Relaxed point defects in CaBaTe2 (Fd-3m)

Each is one defect in a periodic cell, named by the atoms that it adds and removes. Nearby atoms may have rearranged, and its site needn't be the most stable one. Unless it was free, the lattice is the bulk crystal's, which may come from another functional.

One Te vacancy (Ba16Ca16Te31, charge +2), loosely relaxed in r2SCAN+rVV10:
63
Lattice="0 13.3641 0 -13.3641 0 0 0 0 13.3641" pbc="T T T"
Ca -13.352 0.012 0.008
Te -3.46 6.791 0.129
Te -6.572 9.903 0.129
Te -10.114 0.196 0.193
Te -13.168 3.25 0.195
Te -13.167 0.198 3.245
Te -6.602 6.763 3.228
Te -3.468 9.896 3.225
Ba -6.613 3.349 3.343
Ca -3.347 6.705 3.339
Ba -10.016 6.755 3.342
Ca -6.659 10.017 3.338
Ba -0.036 10.029 3.342
Ba -3.336 13.326 3.342
Ca -0.264 3.359 3.357
Te -9.913 10.062 3.448
Ca -10.005 13.098 3.355
Te -3.301 3.45 3.45
Te -0.076 6.522 3.454
Te -6.842 13.289 3.454
Te -0.076 3.456 6.521
Te -3.213 6.554 6.55
Te -6.81 10.153 6.548
Te -9.91 13.289 6.519
Ca -6.674 0 6.688
Ca -3.349 3.341 6.703
Ba -6.663 6.703 6.697
Ca -0.001 6.691 6.688
Ca -10.023 10.016 6.7
Ba -3.34 10.025 6.696
Ba -0.014 13.351 6.708
Te -3.462 0.131 6.788
Te -6.606 3.235 6.757
Ba -10.019 3.347 6.751
Te -10.13 6.758 6.756
Te -13.234 9.903 6.788
Te -6.573 0.131 9.899
Te -3.467 3.228 9.894
Te -13.234 6.792 9.9
Te -10.136 9.898 9.892
Ca -6.659 3.342 10.012
Ba -0.037 3.345 10.026
Ca -10.023 6.706 10.013
Ba -3.34 6.699 10.023
Ba -6.665 10.026 10.021
Ca -0.008 10.024 10.021
Ba -10.02 13.328 10.024
Ca -3.34 13.356 10.022
Te -9.912 3.452 10.06
Te -6.812 6.554 10.149
Te -3.216 10.148 10.144
Te -0.103 13.262 10.161
Ca -10.005 3.359 13.097
Ba -3.337 3.346 13.325
Te -6.841 3.457 13.286
Te -9.907 6.523 13.285
Ba -0.011 6.71 13.349
Ba -10.017 10.027 13.325
Te -0.099 10.162 13.259
Te -3.202 13.264 13.26
Ba -6.653 13.354 13.349
Ca -6.671 6.693 13.36
Ca -3.338 10.026 13.353

One Te vacancy (Ba16Ca16Te31, charge +1, atomic moments summing to 0.2 μB), loosely relaxed in r2SCAN+rVV10:
63
Lattice="0 13.3641 0 -13.3641 0 0 0 0 13.3641" pbc="T T T"
Ca -13.351 0.013 0.011
Te -3.457 6.803 0.124
Te -6.561 9.908 0.124
Te -10.118 0.173 0.171
Te -13.191 3.247 0.171
Te -13.192 0.173 3.245
Te -6.578 6.787 3.211
Te -3.464 9.9 3.222
Ba -6.733 3.349 3.338
Ba -10.016 6.63 3.338
Ca -3.35 6.693 3.34
Ca -6.671 10.015 3.339
Ba -0.02 10.026 3.344
Ba -3.339 13.344 3.344
Ca -0.154 3.363 3.361
Ca -10.002 13.21 3.361
Te -3.292 3.451 3.455
Te -0.099 6.544 3.458
Te -9.913 10.072 3.454
Te -6.821 13.266 3.457
Te -0.105 3.458 6.542
Te -9.907 13.26 6.542
Ba -10.023 3.342 6.627
Te -3.222 6.559 6.556
Te -6.805 10.143 6.555
Ca -3.356 3.342 6.692
Ba -6.678 6.688 6.681
Ca -0.004 6.688 6.686
Ca -10.023 10.009 6.692
Ba -3.344 10.021 6.689
Ca -6.676 13.361 6.686
Ba -0.007 13.358 6.707
Te -3.461 0.125 6.801
Te -6.587 3.222 6.775
Te -10.143 6.778 6.775
Te -13.239 9.904 6.8
Te -6.563 0.126 9.902
Te -3.462 3.224 9.899
Te -13.238 6.801 9.902
Te -10.14 9.903 9.898
Ca -6.669 3.344 10.006
Ba -0.017 3.346 10.022
Ca -10.021 6.696 10.006
Ba -3.342 6.691 10.019
Ba -6.673 10.023 10.018
Ca -0.002 10.029 10.028
Ba -10.019 13.348 10.022
Ca -3.335 13.362 10.028
Te -9.908 3.457 10.071
Te -6.805 6.56 10.141
Te -3.217 10.147 10.143
Te -0.105 13.259 10.159
Ca -10 3.365 13.208
Ba -3.339 3.347 13.344
Te -6.817 3.462 13.256
Te -9.902 6.548 13.256
Ba -10.017 10.025 13.344
Te -0.103 10.159 13.258
Te -3.205 13.262 13.258
Ca -6.672 6.693 13.353
Ba -0.002 6.708 13.358
Ca -3.334 10.031 13.359
Ba -6.656 13.363 13.357

One Ba vacancy (Ba15Ca16Te32, charge -2), relaxed in r2SCAN+rVV10:
63
Lattice="0 13.3641 0 -13.3641 0 0 0 0 13.3641" pbc="T T T"
Ba -6.682 0.001 -0.001
Ca -10.008 3.356 0.021
Ba -3.358 3.351 0.002
Te -10.153 0.114 0.11
Te -13.248 3.211 0.112
Te -3.431 6.796 0.08
Te -6.565 9.932 0.077
Te -13.25 0.114 3.21
Te -10.128 3.237 3.233
Te -6.536 6.828 3.174
Te -3.448 9.914 3.188
Ca -10.011 0.025 3.351
Ca -13.34 3.353 3.354
Ba -6.653 3.433 3.432
Te -3.192 3.438 3.445
Te -0.083 6.562 3.43
Ba -9.931 6.713 3.429
Ca -3.373 6.675 3.371
Ca -6.687 9.991 3.369
Ba -0.003 10.004 3.352
Te -9.924 10.174 3.439
Te -6.803 13.281 3.43
Ba -3.361 13.36 3.355
Te -3.18 6.531 6.534
Te -6.832 10.184 6.532
Te -0.084 3.428 6.563
Te -9.936 13.282 6.56
Ba -9.93 3.437 6.707
Ca -3.374 3.365 6.683
Ca -0.002 6.679 6.679
Ba -3.442 9.92 6.652
Ca -9.996 9.993 6.676
Ca -6.685 13.362 6.68
Ba -0.002 13.362 6.681
Te -3.433 0.076 6.798
Te -6.537 3.175 6.828
Te -10.188 6.83 6.824
Te -13.287 9.931 6.797
Te -6.565 0.08 9.93
Te -3.444 3.185 9.92
Ba -3.435 6.649 9.927
Te -13.28 6.797 9.929
Te -10.176 9.92 9.913
Ba -6.711 9.927 9.924
Ba -10.01 0.002 10.001
Ca -6.683 3.371 9.991
Ba 0.001 3.352 10.004
Ca -9.991 6.682 9.986
Ca -0.029 10.005 10.004
Ca -3.357 13.332 10.007
Te -3.242 10.117 10.123
Te -0.119 13.243 10.15
Te -9.921 3.445 10.169
Te -6.829 6.534 10.183
Te -0.118 10.149 13.242
Te -3.214 13.242 13.245
Te -6.799 3.431 13.28
Te -9.931 6.566 13.276
Ca -3.357 10.004 13.336
Ba -13.363 6.681 13.362
Ca -6.682 6.681 13.361
Ba -10.01 10.006 13.36
Ca -0.002 13.361 13.361

One Ba vacancy (Ba15Ca16Te32, charge -1, atomic moments summing to 0.6 μB), relaxed in r2SCAN+rVV10:
63
Lattice="0 13.3641 0 -13.3641 0 0 0 0 13.3641" pbc="T T T"
Ba -3.351 3.345 0
Ca -10.012 3.352 0.029
Te -10.151 0.12 0.121
Te -13.245 3.212 0.122
Te -3.433 6.796 0.071
Te -6.565 9.929 0.07
Te -13.245 0.119 3.214
Te -6.535 6.829 3.186
Te -3.448 9.914 3.185
Ca -10.013 0.028 3.345
Te -10.12 3.245 3.253
Ca -13.337 3.351 3.346
Ca -3.37 6.679 3.339
Ca -6.684 9.994 3.336
Ba -0.001 10.011 3.338
Ba -3.353 13.362 3.341
Ba -6.648 3.434 3.423
Te -3.19 3.443 3.449
Te -0.084 6.561 3.443
Ba -9.93 6.716 3.42
Te -9.92 10.175 3.444
Te -6.803 13.28 3.443
Te -3.185 6.521 6.517
Te -6.84 10.179 6.513
Te -0.084 3.442 6.562
Ba -3.433 9.929 6.644
Te -9.921 13.281 6.562
Ba -9.937 3.428 6.717
Ca -3.362 3.354 6.68
Ca -0.002 6.678 6.678
Ca -10.007 10.004 6.676
Ca -6.685 13.362 6.679
Ba -0.002 13.361 6.68
Te -3.449 0.079 6.798
Te -6.528 3.18 6.846
Te -10.184 6.837 6.842
Te -13.284 9.914 6.794
Te -6.566 0.082 9.915
Te -3.448 3.185 9.911
Ba -3.437 6.647 9.937
Te -13.282 6.798 9.914
Te -10.176 9.915 9.907
Ba -6.715 9.926 9.935
Ba -10.017 -0.001 10.017
Ba 0 3.345 10.018
Ca -6.686 3.368 10.022
Ca -9.996 6.678 10.018
Ca -0.03 10.008 10.011
Ca -3.355 13.332 10.014
Te -3.245 10.116 10.109
Te -0.123 13.239 10.142
Te -9.92 3.444 10.173
Te -6.83 6.534 10.175
Te -0.121 10.144 13.235
Te -3.218 13.241 13.239
Te -6.801 3.431 13.289
Te -9.931 6.564 13.285
Ca -3.354 10.008 13.33
Ba -6.683 -0.001 13.362
Ca -6.682 6.68 13.362
Ba 0.001 6.68 13.361
Ba -10.017 10.013 13.36
Ca -0.002 13.361 13.36

One Ca vacancy (Ba16Ca15Te32, charge -2), relaxed in r2SCAN+rVV10:
63
Lattice="0 13.3641 0 -13.3641 0 0 0 0 13.3641" pbc="T T T"
Ca -10.046 3.32 0.026
Te -3.477 6.77 0.11
Te -6.596 9.889 0.111
Te -10.079 0.153 0.152
Te -13.212 3.286 0.152
Te -6.558 6.808 3.227
Te -3.464 9.902 3.208
Ca -10.039 0.029 3.318
Ba -3.253 0.007 3.251
Te -13.206 0.159 3.278
Ca -13.336 3.326 3.316
Te -10.099 3.267 3.26
Ba -6.657 3.332 3.327
Ba -10.034 6.709 3.324
Ca -3.322 6.689 3.319
Ca -6.677 10.044 3.319
Ba -13.358 10.111 3.25
Te -3.213 3.473 3.464
Te -0.114 6.604 3.478
Te -9.892 10.152 3.464
Te -6.759 13.252 3.479
Te -0.115 3.483 6.596
Te -3.232 6.573 6.554
Te -6.791 10.132 6.554
Te -9.882 13.25 6.597
Ba -13.361 0.003 6.681
Ca -6.679 0.005 6.678
Ba -10.034 3.33 6.703
Ca -3.324 3.332 6.678
Ca -13.36 6.685 6.677
Ba -6.677 6.687 6.677
Ca -10.032 10.041 6.678
Ba -3.323 10.041 6.654
Te -3.477 0.12 6.76
Te -6.562 3.244 6.798
Te -10.12 6.803 6.797
Te -13.243 9.887 6.759
Te -6.598 0.119 9.879
Te -3.466 3.219 9.893
Te -13.246 6.767 9.878
Te -10.146 9.899 9.892
Ca -6.682 3.328 10.036
Ca -10.037 6.683 10.036
Ba -3.329 6.664 10.028
Ba -6.701 10.037 10.029
Ca -0.024 10.047 10.038
Ca -3.318 13.341 10.04
Ba -10.108 0.001 10.105
Ba -0.001 3.256 10.106
Te -9.897 3.467 10.148
Te -6.801 6.565 10.121
Te -3.26 10.105 10.095
Te -0.152 13.212 10.077
Te -6.763 3.484 13.246
Te -9.881 6.602 13.245
Te -0.147 10.086 13.205
Te -3.279 13.218 13.205
Ca -3.313 10.053 13.331
Ba -6.678 0.004 13.363
Ba -3.257 3.262 13.36
Ba -13.361 6.685 13.361
Ca -6.68 6.687 13.357
Ba -10.104 10.107 13.362

One Ca vacancy (Ba16Ca15Te32, charge -1, atomic moments summing to 0.6 μB), relaxed in r2SCAN+rVV10:
63
Lattice="0 13.3641 0 -13.3641 0 0 0 0 13.3641" pbc="T T T"
Ca -9.998 3.367 0.025
Te -3.467 6.754 0.108
Te -6.611 9.899 0.108
Te -10.097 0.186 0.16
Te -13.179 3.268 0.16
Te -6.557 6.808 3.222
Te -3.462 9.904 3.201
Ba -3.261 0.001 3.279
Te -13.2 0.164 3.259
Te -10.096 3.269 3.257
Ba -6.652 3.344 3.338
Ba -10.021 6.712 3.338
Ca -3.326 6.686 3.324
Ca -6.679 10.039 3.325
Ba -0.001 10.103 3.279
Ca -10.02 0.036 3.354
Ca -13.329 3.344 3.354
Te -3.201 3.466 3.456
Te -0.111 6.603 3.462
Te -9.899 10.163 3.456
Te -6.762 13.255 3.462
Te -0.109 3.478 6.599
Te -3.225 6.563 6.551
Ba -3.333 10.032 6.65
Te -6.802 10.141 6.552
Te -9.887 13.256 6.599
Ba -13.362 0.003 6.678
Ca -6.678 0.005 6.678
Ba -10.021 3.344 6.704
Ca -3.324 3.332 6.678
Ca -13.36 6.687 6.677
Ba -6.68 6.686 6.675
Ca -10.033 10.041 6.678
Te -3.47 0.116 6.758
Te -6.552 3.235 6.803
Te -10.13 6.812 6.803
Te -13.248 9.894 6.758
Te -6.597 0.116 9.893
Te -3.459 3.207 9.899
Te -13.249 6.767 9.892
Te -10.157 9.906 9.899
Ca -6.679 3.331 10.03
Ca -10.035 6.686 10.03
Ba -3.336 6.656 10.019
Ba -6.708 10.029 10.019
Ca -0.029 10.026 10.002
Ca -3.338 13.335 10.002
Ba -10.095 0.005 10.08
Ba -13.36 3.269 10.081
Te -6.807 6.56 10.13
Te -3.262 10.103 10.098
Te -0.158 13.206 10.096
Te -9.898 3.468 10.157
Te -6.747 3.475 13.248
Te -9.892 6.619 13.248
Te -0.182 10.104 13.198
Te -3.26 13.183 13.197
Ca -3.362 10.003 13.332
Ba -6.68 0.003 13.359
Ba -3.264 3.271 13.358
Ba -13.362 6.685 13.358
Ca -6.679 6.687 13.359
Ba -10.094 10.101 13.358

One interstitial Te atom (Ba16Ca16Te33, charge -1, atomic moments summing to 0.6 μB), relaxed in r2SCAN+rVV10:
65
Lattice="0 13.3641 0 -13.3641 0 0 0 0 13.3641" pbc="T T T"
Ba -13.332 6.681 0.022
Ba -10.013 9.999 0.03
Te -10.146 0.078 0.088
Te -13.301 3.222 0.059
Te -3.413 6.81 0.077
Te -6.555 9.954 0.063
Te -10.322 3.087 3.037
Ba -6.513 3.227 3.082
Te -6.409 6.948 3.067
Te -13.273 0.082 3.207
Te -3.41 9.942 3.207
Ba -3.333 0.001 3.327
Ca -0.005 3.329 3.288
Ca -3.302 6.718 3.307
Ba -13.331 10.004 3.343
Ca -6.654 10.03 3.294
Ca -10.044 13.35 3.314
Te -3.161 3.472 3.427
Ba -9.952 6.621 3.406
Te -6.801 13.213 3.431
Te -0.083 6.564 3.467
Te -9.889 10.122 3.47
Te -8.127 4.601 5.295
Te -0.232 3.484 6.539
Te -3.188 6.596 6.55
Te -6.819 10.211 6.542
Te -9.931 13.198 6.559
Ba -0.032 0.004 6.659
Ca -3.299 3.366 6.66
Ca -0.012 6.734 6.699
Ca -10.068 10.026 6.706
Ba -3.357 10.045 6.662
Ca -6.696 13.329 6.66
Te -3.449 0.105 6.775
Ba -6.588 6.867 6.754
Te -13.301 9.959 6.803
Ba -10.32 3.185 6.871
Te -10.304 6.961 6.944
Te -6.293 3.001 7.057
Te -6.571 0.106 9.907
Te -3.443 3.237 9.919
Te -13.28 6.816 9.941
Ca -3.353 0.018 10
Ba -0.032 3.364 10.018
Ca -10.05 6.716 10.048
Ba -3.346 6.692 10.012
Te -10.15 9.94 9.95
Ba -6.695 10.044 10.005
Ca -0.007 10.038 10.022
Ba -10.026 13.361 10.03
Ca -6.696 3.364 10.063
Te -3.235 10.157 10.123
Te -0.126 13.27 10.118
Te -9.933 3.469 10.206
Te -6.809 6.593 10.159
Te -6.818 3.48 13.145
Te -0.112 10.149 13.24
Te -3.235 13.265 13.229
Ba -6.694 0.005 13.332
Ba -3.345 3.36 13.332
Te -9.888 6.561 13.269
Ca -6.656 6.731 13.345
Ca -3.331 10.034 13.349
Ca -0.004 0.004 13.35
Ca -10.069 3.326 13.357

One interstitial Ba atom (Ba17Ca16Te32, charge +2), relaxed in r2SCAN+rVV10:
65
Lattice="0 13.3641 0 -13.3641 0 0 0 0 13.3641" pbc="T T T"
Te -13.109 3.332 0.004
Te -10.102 0.115 0.117
Te -3.47 6.857 0.107
Te -6.561 9.923 0.129
Ba -1.725 1.657 1.675
Te -10.099 3.222 3.222
Te -6.559 6.779 3.21
Te -3.469 9.844 3.228
Te -13.096 0 3.338
Ba -6.719 3.341 3.34
Ba -9.991 6.711 3.346
Ca -6.738 9.965 3.347
Ca -3.368 6.72 3.352
Ba -0.002 9.982 3.357
Ca -9.972 13.333 3.371
Te -0.119 6.609 3.465
Te -9.928 10.142 3.457
Te -6.876 13.233 3.469
Ca -13.107 3.596 3.595
Te -3.327 3.56 3.558
Ba -3.637 13.092 3.612
Te -3.215 6.55 6.548
Te -0.118 3.463 6.608
Te -6.786 10.146 6.554
Te -9.927 13.247 6.56
Ba -9.99 3.345 6.713
Ca -3.367 3.353 6.72
Ca -13.349 6.713 6.716
Ba -6.687 6.682 6.682
Ca -10.016 10.016 6.688
Ba -3.333 9.972 6.729
Ba -0.002 13.345 6.722
Ca -6.738 13.355 6.737
Te -6.56 3.212 6.778
Te -10.145 6.799 6.8
Te -13.245 9.908 6.793
Te -3.47 0.107 6.859
Te -3.47 3.23 9.844
Te -6.56 0.129 9.922
Te -13.241 6.791 9.912
Te -10.145 9.904 9.905
Ca -6.736 3.348 9.967
Ba 0 3.355 9.982
Ca -10.014 6.686 10.017
Ba -3.332 6.729 9.972
Ca -13.349 9.987 9.988
Ba -6.688 10.021 10.02
Ca -3.369 13.349 9.982
Ba -9.99 13.357 9.99
Te -9.927 3.455 10.145
Te -6.787 6.555 10.148
Te -0.119 13.238 10.097
Te -3.215 10.152 10.15
Ba -3.626 3.606 13.097
Ca -13.107 13.108 13.107
Te -3.328 13.141 13.14
Te -6.871 3.467 13.234
Te -9.926 6.557 13.247
Te -0.12 10.097 13.24
Ca -9.973 3.369 13.335
Ba -0.001 6.72 13.348
Ca -3.369 9.981 13.347
Ca -6.736 6.734 13.355
Ba -9.991 9.987 13.358
Ba -6.721 13.361 13.361

One interstitial Ba atom (Ba17Ca16Te32, charge +1, atomic moments summing to 0.3 μB), loosely relaxed in r2SCAN+rVV10:
65
Lattice="0 13.3641 0 -13.3641 0 0 0 0 13.3641" pbc="T T T"
Ba -6.64 0.044 0.049
Te -13.121 3.32 0.02
Te -10.087 0.117 0.117
Te -3.48 6.85 0.116
Te -6.562 9.93 0.127
Ba -1.819 1.669 1.67
Te -10.086 3.221 3.222
Te -6.564 6.767 3.208
Te -3.479 9.85 3.218
Te -13.138 0.01 3.33
Ba -6.641 3.291 3.294
Ba -9.992 6.699 3.344
Ca -6.733 9.965 3.345
Ca -3.364 6.736 3.361
Ba -0.013 9.993 3.35
Ca -9.993 13.338 3.365
Te -0.11 6.615 3.468
Te -9.932 10.135 3.459
Te -6.908 13.203 3.502
Ca -13.13 3.583 3.586
Te -3.258 3.637 3.639
Ba -3.647 13.13 3.568
Te -0.103 3.466 6.62
Te -3.21 6.573 6.57
Te -6.789 10.142 6.557
Te -9.932 13.244 6.568
Ba -9.988 3.345 6.699
Ca -3.36 3.362 6.737
Ca -13.35 6.712 6.712
Ba -6.679 6.679 6.678
Ca -10.014 10.017 6.686
Ba -3.329 9.995 6.705
Ca -6.733 13.355 6.739
Ba -0.014 13.351 6.71
Te -6.562 3.21 6.771
Te -10.141 6.801 6.801
Te -13.234 9.905 6.795
Te -3.48 0.118 6.851
Te -6.563 0.129 9.935
Te -3.481 3.221 9.853
Te -13.237 6.796 9.905
Te -10.141 9.902 9.901
Ca -6.736 3.346 9.966
Ba -0.018 3.35 10.001
Ca -10.014 6.686 10.017
Ba -3.33 6.708 9.993
Ca -13.349 9.99 9.991
Ba -6.679 10.023 10.022
Ca -3.362 13.339 9.968
Ba -9.992 13.358 10.003
Te -9.935 3.458 10.133
Te -6.791 6.557 10.142
Te -3.208 10.128 10.129
Te -0.109 13.235 10.087
Ba -3.649 3.567 13.134
Ca -13.131 13.116 13.12
Te -3.255 13.067 13.068
Te -6.907 3.498 13.204
Te -9.933 6.568 13.243
Te -0.104 10.082 13.236
Ca -9.989 3.366 13.336
Ca -3.361 9.968 13.34
Ca -6.735 6.736 13.354
Ba -0.016 6.703 13.352
Ba -9.99 10.003 13.358

Te in place of one Ba atom (Ba15Ca16Te33, charge +2), relaxed in r2SCAN+rVV10:
64
Lattice="0 13.3641 0 -13.3641 0 0 0 0 13.3641" pbc="T T T"
Ca -3.354 10.017 0.005
Te -10.148 0.116 0.118
Te -13.255 3.215 0.116
Te -3.534 6.778 0.147
Te -6.591 9.836 0.148
Te -13.252 0.115 3.215
Te -10.149 3.221 3.221
Te -3.485 9.887 3.236
Ba -6.699 3.32 3.313
Ca -0.017 3.323 3.324
Ba -10.056 6.672 3.311
Ba -0.016 10.029 3.314
Ca -10.044 13.352 3.326
Ba -3.336 13.355 3.316
Ca -3.336 6.673 3.357
Ca -6.697 10.037 3.356
Te -3.251 3.461 3.461
Te -0.132 6.56 3.49
Te -9.909 10.118 3.467
Te -6.806 13.24 3.499
Te -6.581 6.796 3.662
Te -0.126 3.489 6.56
Te -3.498 6.567 6.582
Te -6.807 9.854 6.581
Te -9.872 13.243 6.562
Ba -10.046 3.322 6.671
Ca -3.327 3.349 6.677
Te -6.735 6.666 6.651
Ca -0.224 6.66 6.66
Ca -10.025 10.046 6.679
Ba -3.336 10.036 6.686
Ca -6.701 13.221 6.67
Ba -0.016 13.347 6.667
Te -3.531 0.142 6.779
Te -6.56 3.649 6.79
Te -9.708 6.806 6.792
Te -13.228 9.832 6.775
Te -6.59 0.146 9.837
Te -13.223 6.774 9.83
Te -3.476 3.231 9.893
Te -6.791 6.581 9.859
Te -10.141 9.893 9.892
Ca -3.353 0.004 10.019
Ba -0.01 3.314 10.029
Ca -6.689 3.357 10.033
Ca -10.014 6.681 10.04
Ba -3.324 6.684 10.046
Ba -6.692 10.05 10.048
Ca -0.006 10.011 10.012
Ba -10.052 13.36 10.031
Te -9.903 3.468 10.117
Te -3.245 10.136 10.137
Te -0.14 13.226 10.115
Te -6.807 3.497 13.237
Te -9.873 6.562 13.239
Ca -6.703 6.668 13.185
Te -0.141 10.113 13.227
Te -3.253 13.231 13.232
Ba -0.016 6.666 13.346
Ca -0.019 13.347 13.348
Ca -10.045 3.325 13.352
Ba -3.337 3.315 13.358
Ba -10.053 10.031 13.359
Ba -6.699 13.351 13.35

Te in place of one Ba atom (Ba15Ca16Te33, charge -2), loosely relaxed in r2SCAN+rVV10:
64
Lattice="0 13.3641 0 -13.3641 0 0 0 0 13.3641" pbc="T T T"
Ba -6.667 0.044 0.001
Ca -10.006 3.371 0.033
Ba -3.367 3.374 0.011
Ba -9.98 10.006 0.007
Te -10.138 0.128 0.104
Te -13.253 3.212 0.107
Te -3.38 6.816 0.055
Te -6.538 9.985 0.057
Te -6.428 6.936 3.027
Te -13.243 0.108 3.213
Te -10.178 3.208 3.214
Te -3.403 9.949 3.18
Ca -10.002 0.023 3.322
Ba -3.357 0.027 3.345
Ca 0 3.352 3.326
Ca -3.323 6.706 3.33
Ba -13.326 9.996 3.344
Ca -6.648 10.048 3.334
Te -3.215 3.468 3.441
Te -0.034 6.556 3.432
Te -9.884 10.174 3.439
Te -6.798 13.341 3.435
Ba -6.714 3.565 3.523
Ba -9.809 6.672 3.52
Te -3.289 6.532 6.516
Te -6.821 10.135 6.519
Te -0.136 3.425 6.561
Te -7.873 5.652 6.565
Ca -0.177 6.65 6.641
Ba -3.436 9.924 6.641
Te -9.929 13.273 6.556
Ba -10.059 3.334 6.703
Ca -3.303 3.363 6.673
Ca -9.976 10.128 6.662
Ca -6.688 13.26 6.655
Ba -0.014 13.341 6.679
Te -3.433 0.065 6.795
Te -13.295 9.917 6.792
Te -6.381 3.005 6.873
Te -10.43 7.064 6.869
Te -6.553 0.112 9.916
Te -3.44 3.2 9.93
Ba -3.414 6.665 9.93
Te -13.266 6.794 9.899
Te -10.148 9.942 9.923
Ba -6.684 9.958 9.93
Ba -9.996 0.015 10.022
Ca -6.694 3.411 10.034
Ba -0.004 3.351 10.024
Ca -9.953 6.683 10.025
Ca -0.003 10.004 10.001
Ca -3.342 13.345 10.006
Te -3.214 10.135 10.112
Te -0.096 13.246 10.141
Te -9.922 3.463 10.172
Te -6.79 6.577 10.212
Te -0.086 10.148 13.236
Te -3.201 13.265 13.238
Te -6.801 3.468 13.317
Te -9.897 6.572 13.314
Ca -6.643 6.723 13.331
Ca -3.326 10.025 13.327
Ba -13.319 6.684 13.358
Ca -13.352 13.362 13.362

Te in place of one Ba atom (Ba15Ca16Te33, charge -4), relaxed in r2SCAN+rVV10:
64
Lattice="0 13.3641 0 -13.3641 0 0 0 0 13.3641" pbc="T T T"
Ca -10 3.361 0.01
Te -10.168 0.104 0.09
Te -13.253 3.187 0.087
Te -3.457 6.768 0.06
Te -6.591 9.903 0.063
Ca -6.685 6.676 0.224
Te -13.263 0.091 3.181
Te -10.117 3.239 3.218
Te -3.469 9.891 3.151
Ca -10.012 0.031 3.342
Ca -13.328 3.342 3.339
Ca -3.325 6.642 3.334
Te -6.523 6.837 3.331
Ca -6.718 10.037 3.335
Ba -0.041 9.975 3.339
Ba -3.382 13.319 3.337
Ba -6.64 3.444 3.435
Te -3.175 3.391 3.394
Te -0.015 6.544 3.357
Ba -9.917 6.719 3.434
Te -9.968 10.185 3.396
Te -6.812 13.346 3.36
Te -6.993 10.627 6.35
Te -2.743 6.369 6.352
Te -0.011 3.364 6.544
Te -9.996 13.351 6.546
Ca -3.33 3.34 6.644
Ba -3.63 9.735 6.645
Ca -10.019 10.031 6.645
Ca -6.689 0.208 6.662
Ba -9.908 3.452 6.7
Ca -13.16 6.667 6.659
Ba -0.044 13.315 6.657
Te -3.458 0.054 6.768
Te -6.521 3.312 6.823
Te -10.056 6.839 6.821
Te -13.307 9.901 6.77
Te -5.905 7.464 7.523
Ba -3.623 6.639 9.752
Ba -6.724 9.745 9.755
Te -6.586 0.06 9.892
Te -3.465 3.149 9.891
Te -13.306 6.772 9.891
Te -10.215 9.897 9.89
Ca -6.711 3.34 10.022
Ba -0.037 3.343 9.974
Ca -10.024 6.653 10.019
Ca -0.064 9.976 9.973
Ba -10.016 13.326 9.976
Ca -3.384 13.299 9.973
Te -0.127 13.231 10.123
Te -9.963 3.4 10.165
Te -3.221 10.142 10.153
Te -7.017 6.346 10.651
Te -0.133 10.128 13.227
Te -3.229 13.226 13.227
Ba -3.372 3.335 13.321
Te -6.798 3.364 13.341
Te -9.997 6.563 13.341
Ba -0.04 6.661 13.312
Ba -10.025 9.987 13.321
Ca -3.387 9.974 13.306
Ba -6.695 13.321 13.314
Ca -0.02 13.337 13.333

Te in place of one Ba atom (Ba15Ca16Te33, charge +1, atomic moments summing to 0.6 μB), relaxed in r2SCAN+rVV10:
64
Lattice="0 13.3641 0 -13.3641 0 0 0 0 13.3641" pbc="T T T"
Ba -3.349 3.3 0.011
Te -10.156 0.124 0.109
Te -13.257 3.217 0.117
Te -6.597 9.826 0.133
Te -3.54 6.766 0.15
Te -13.259 0.123 3.21
Te -10.142 3.26 3.224
Te -3.488 9.883 3.223
Ca -10.043 0.026 3.326
Ca -0.003 3.328 3.334
Ba -10.049 6.708 3.319
Ba -0.026 10.039 3.317
Ba -3.351 13.355 3.34
Ba -6.68 3.356 3.377
Ca -3.34 6.666 3.371
Ca -6.714 10.099 3.381
Te -9.931 10.158 3.44
Te -6.816 13.283 3.446
Te -3.225 3.457 3.471
Te -0.13 6.566 3.48
Te -6.583 6.851 3.673
Te -0.102 3.487 6.559
Te -3.49 6.511 6.582
Te -6.775 6.677 6.596
Te -6.824 10.205 6.554
Te -9.925 13.297 6.552
Ca -6.688 0.006 6.681
Ca -3.354 3.287 6.698
Ba -9.979 3.369 6.684
Ca -0.243 6.652 6.656
Ba -3.401 9.995 6.68
Ca -9.996 10.111 6.659
Ba -0.013 13.349 6.672
Te -3.459 0.083 6.798
Te -6.537 3.196 6.816
Te -9.703 6.871 6.787
Te -13.241 9.828 6.775
Te -13.225 6.771 9.832
Te -6.571 0.086 9.908
Te -3.447 3.202 9.921
Te -6.795 6.527 9.88
Te -10.156 9.899 9.887
Ba -10.03 0.003 10.017
Ba -13.356 3.304 10.019
Ca -6.668 3.291 10.003
Ca -10.003 6.683 10.033
Ba -3.342 6.653 10.034
Ba -6.696 10.005 9.977
Ca -0.015 10.006 10.006
Ca -3.347 13.335 10.023
Te -9.898 3.47 10.135
Te -3.24 10.102 10.137
Te -0.127 13.216 10.128
Ca -6.716 6.652 13.116
Te -9.895 6.57 13.242
Te -0.144 10.11 13.23
Te -3.245 13.213 13.245
Te -6.81 3.488 13.258
Ba -0.03 6.669 13.342
Ba -10.056 10.042 13.348
Ca -10.036 3.331 13.361
Ca -3.366 10.002 13.362
Ba -6.697 13.348 13.357
Ca -0.019 13.346 13.351
